Relaxed structures from a DFT study of SO2 adsorbed on bare Ru(0001)

They can include metastable forms and reference structures, such as a clean host or a free molecule. Learned potentials proposed many of the starting structures, and made any amorphous part.

A slab (O2Ru64S), relaxed in r2SCAN+rVV10 with the first 32 atoms held:
67
Lattice="10.788 0 0 -5.394 9.3427 0 0 0 23" pbc="T T F"
Ru 0 1.557 5
Ru 2.697 1.557 5
Ru 5.394 1.557 5
Ru 8.091 1.557 5
Ru -1.349 3.893 5
Ru 1.349 3.893 5
Ru 4.045 3.893 5
Ru 6.743 3.893 5
Ru -2.697 6.229 5
Ru 0 6.229 5
Ru 2.697 6.229 5
Ru 5.394 6.229 5
Ru -4.045 8.564 5
Ru -1.349 8.564 5
Ru 1.349 8.564 5
Ru 4.045 8.564 5
Ru 1.349 0.779 7.126
Ru 4.045 0.779 7.126
Ru 6.743 0.779 7.126
Ru 9.44 0.779 7.126
Ru 0 3.114 7.126
Ru 2.697 3.114 7.126
Ru 5.394 3.114 7.126
Ru 8.091 3.114 7.126
Ru -1.349 5.45 7.126
Ru 1.349 5.45 7.126
Ru 4.045 5.45 7.126
Ru 6.743 5.45 7.126
Ru -2.697 7.786 7.126
Ru 0 7.786 7.126
Ru 2.697 7.786 7.126
Ru 5.394 7.786 7.126
Ru 2.705 1.554 9.24
Ru 1.356 3.888 9.243
Ru -2.685 6.224 9.231
Ru 0.005 6.225 9.247
Ru 2.705 6.225 9.243
Ru 5.401 6.223 9.24
Ru -4.042 8.562 9.234
Ru -1.339 8.556 9.231
Ru 0.013 1.557 9.253
Ru 5.409 1.555 9.255
Ru 8.101 1.551 9.255
Ru -1.338 3.888 9.253
Ru 4.052 3.889 9.252
Ru 6.752 3.881 9.255
Ru 1.358 8.558 9.253
Ru 4.053 8.553 9.253
Ru 1.385 0.802 11.316
Ru 4.079 0.795 11.284
Ru 6.758 0.772 11.299
Ru 9.415 0.793 11.29
Ru -0.009 3.138 11.294
Ru 2.712 3.132 11.29
Ru 5.399 3.111 11.294
Ru 8.105 3.103 11.299
Ru -1.334 5.447 11.297
Ru 4.038 5.428 11.289
Ru 6.745 5.412 11.284
Ru 1.348 5.45 11.299
Ru 5.391 7.742 11.315
Ru 0.01 7.776 11.297
Ru 2.672 7.782 11.294
Ru -2.69 7.782 11.355
O 1.654 0.477 13.352
O 5.809 7.664 13.353
S -3.544 8.272 13.488

A slab (O2Ru64S), relaxed in r2SCAN+rVV10 with the first 32 atoms held:
67
Lattice="10.788 0 0 -5.394 9.3427 0 0 0 23" pbc="T T F"
Ru 0 1.557 5
Ru 2.697 1.557 5
Ru 5.394 1.557 5
Ru 8.091 1.557 5
Ru -1.349 3.893 5
Ru 1.349 3.893 5
Ru 4.045 3.893 5
Ru 6.743 3.893 5
Ru -2.697 6.229 5
Ru 0 6.229 5
Ru 2.697 6.229 5
Ru 5.394 6.229 5
Ru -4.045 8.564 5
Ru -1.349 8.564 5
Ru 1.349 8.564 5
Ru 4.045 8.564 5
Ru 1.349 0.779 7.126
Ru 4.045 0.779 7.126
Ru 6.743 0.779 7.126
Ru 9.44 0.779 7.126
Ru 0 3.114 7.126
Ru 2.697 3.114 7.126
Ru 5.394 3.114 7.126
Ru 8.091 3.114 7.126
Ru -1.349 5.45 7.126
Ru 1.349 5.45 7.126
Ru 4.045 5.45 7.126
Ru 6.743 5.45 7.126
Ru -2.697 7.786 7.126
Ru 0 7.786 7.126
Ru 2.697 7.786 7.126
Ru 5.394 7.786 7.126
Ru 2.704 1.55 9.233
Ru 0.008 1.552 9.24
Ru 5.403 1.556 9.239
Ru 1.361 3.894 9.231
Ru 4.05 3.893 9.233
Ru 2.705 6.222 9.247
Ru 1.355 8.559 9.244
Ru 4.055 8.557 9.244
Ru 8.1 1.55 9.252
Ru -1.347 3.892 9.258
Ru 6.758 3.892 9.256
Ru -2.688 6.226 9.253
Ru 0.01 6.226 9.253
Ru 5.403 6.225 9.252
Ru -4.044 8.56 9.253
Ru -1.337 8.561 9.254
Ru 1.317 0.791 11.316
Ru 4.088 0.794 11.312
Ru 6.767 0.776 11.288
Ru 9.422 0.774 11.29
Ru -0.023 3.127 11.285
Ru 5.428 3.131 11.284
Ru 8.096 3.111 11.296
Ru -1.345 5.462 11.299
Ru 1.354 5.456 11.296
Ru 4.049 5.457 11.298
Ru 6.75 5.458 11.3
Ru -2.695 7.746 11.29
Ru 0.019 7.761 11.295
Ru 2.698 7.783 11.3
Ru 5.381 7.759 11.295
Ru 2.701 3.118 11.357
O 1.464 1.182 13.355
O 3.95 1.185 13.352
S 2.706 2.123 13.49

A slab (O2Ru64S), relaxed in rev-vdW-DF2 with the first 32 atoms held:
67
Lattice="10.8452 0 0 -5.4226 9.3922 0 0 0 23.1219" pbc="T T F"
Ru 0 1.565 5.027
Ru 2.711 1.565 5.027
Ru 5.423 1.565 5.027
Ru 8.134 1.565 5.027
Ru -1.356 3.914 5.027
Ru 1.356 3.914 5.027
Ru 4.066 3.914 5.027
Ru 6.779 3.914 5.027
Ru -2.711 6.262 5.027
Ru 0 6.262 5.027
Ru 2.711 6.262 5.027
Ru 5.423 6.262 5.027
Ru -4.066 8.609 5.027
Ru -1.356 8.609 5.027
Ru 1.356 8.609 5.027
Ru 4.066 8.609 5.027
Ru 1.356 0.783 7.164
Ru 4.066 0.783 7.164
Ru 6.779 0.783 7.164
Ru 9.49 0.783 7.164
Ru 0 3.131 7.164
Ru 2.711 3.131 7.164
Ru 5.423 3.131 7.164
Ru 8.134 3.131 7.164
Ru -1.356 5.479 7.164
Ru 1.356 5.479 7.164
Ru 4.066 5.479 7.164
Ru 6.779 5.479 7.164
Ru -2.711 7.827 7.164
Ru 0 7.827 7.164
Ru 2.711 7.827 7.164
Ru 5.423 7.827 7.164
Ru 0.012 1.565 9.301
Ru 2.719 1.562 9.289
Ru 5.435 1.563 9.302
Ru 8.144 1.56 9.302
Ru -1.347 3.91 9.301
Ru 1.362 3.909 9.29
Ru 4.072 3.911 9.298
Ru 6.786 3.904 9.302
Ru -2.701 6.258 9.28
Ru 0.004 6.259 9.294
Ru 2.718 6.259 9.29
Ru 5.429 6.257 9.288
Ru -4.066 8.609 9.282
Ru -1.347 8.602 9.28
Ru 1.364 8.604 9.301
Ru 4.073 8.6 9.301
Ru 4.102 0.799 11.345
Ru 6.781 5.44 11.345
Ru 1.392 0.808 11.379
Ru 6.793 0.777 11.359
Ru 9.464 0.798 11.352
Ru 2.725 3.15 11.35
Ru 5.428 3.128 11.354
Ru 8.146 3.121 11.359
Ru -0.008 3.155 11.355
Ru -1.343 5.476 11.357
Ru 1.356 5.479 11.361
Ru 4.058 5.458 11.35
Ru -2.706 7.824 11.413
Ru 0.009 7.818 11.357
Ru 2.687 7.822 11.355
Ru 5.418 7.783 11.379
O 1.668 0.485 13.42
O 5.837 7.704 13.419
S -3.554 8.313 13.564

A slab (O2Ru64S), relaxed in vdW-DF2 with the first 32 atoms held:
67
Lattice="11.1785 0 0 -5.5893 9.6809 0 0 0 23.8326" pbc="T T F"
Ru 0 1.613 5.181
Ru 2.795 1.613 5.181
Ru 5.589 1.613 5.181
Ru 8.384 1.613 5.181
Ru -1.398 4.034 5.181
Ru 1.398 4.034 5.181
Ru 4.191 4.034 5.181
Ru 6.987 4.034 5.181
Ru -2.795 6.455 5.181
Ru 0 6.455 5.181
Ru 2.795 6.455 5.181
Ru 5.589 6.455 5.181
Ru -4.191 8.874 5.181
Ru -1.398 8.874 5.181
Ru 1.398 8.874 5.181
Ru 4.191 8.874 5.181
Ru 1.398 0.807 7.384
Ru 4.191 0.807 7.384
Ru 6.987 0.807 7.384
Ru 9.782 0.807 7.384
Ru 0 3.227 7.384
Ru 2.795 3.227 7.384
Ru 5.589 3.227 7.384
Ru 8.384 3.227 7.384
Ru -1.398 5.647 7.384
Ru 1.398 5.647 7.384
Ru 4.191 5.647 7.384
Ru 6.987 5.647 7.384
Ru -2.795 8.068 7.384
Ru 0 8.068 7.384
Ru 2.795 8.068 7.384
Ru 5.589 8.068 7.384
Ru 0.013 1.614 9.589
Ru 2.8 1.611 9.574
Ru 5.602 1.613 9.585
Ru 8.394 1.608 9.585
Ru -1.39 4.031 9.586
Ru 1.401 4.03 9.575
Ru 4.195 4.032 9.582
Ru 6.994 4.023 9.585
Ru -2.785 6.455 9.567
Ru 0.003 6.453 9.58
Ru 2.8 6.453 9.575
Ru 5.594 6.451 9.573
Ru -4.193 8.875 9.571
Ru -1.393 8.865 9.567
Ru 1.404 8.87 9.586
Ru 4.198 8.863 9.589
Ru 1.439 0.846 11.728
Ru 4.234 0.828 11.686
Ru 7.002 0.801 11.704
Ru 9.75 0.825 11.697
Ru 2.808 3.249 11.695
Ru 5.593 3.225 11.699
Ru 8.397 3.217 11.704
Ru -0.011 3.254 11.702
Ru -1.386 5.648 11.703
Ru 1.397 5.648 11.706
Ru 4.179 5.625 11.695
Ru 6.989 5.601 11.686
Ru 5.576 8.012 11.728
Ru 0.006 8.057 11.703
Ru 2.766 8.064 11.702
Ru -2.786 8.063 11.773
O 1.721 0.478 13.824
O 6.037 7.951 13.824
S -3.682 8.58 14.008
